Relaxed surfaces of AsBi3Te6 (Pm)

Miller indices refer to the conventional cell with roughly a = 7.5 Å, b = 4.3 Å, c = 10.6 Å, beta = 103.6°. A slab's termination, or an adsorbate's site, needn't be the most stable one. Unless it was free, the lattice is the bulk crystal's, which may come from another functional.

A (001) slab (AsBi3Te6), relaxed in r2SCAN+rVV10 with the first 2 atoms held:
10
Lattice="4.3069 0 0 0 7.4851 0 0 0 21.9685" pbc="T T F"
Te 2.153 3.85 10.76
Te 0 7.43 10.891
Te 0 2.676 7.246
Te 2.153 6.049 7.33
As 0 4.903 8.775
Bi 2.153 1.261 8.977
Bi 0 2.508 12.794
Bi 2.153 6.254 13.028
Te 2.153 1.319 14.62
Te 0 4.965 14.705
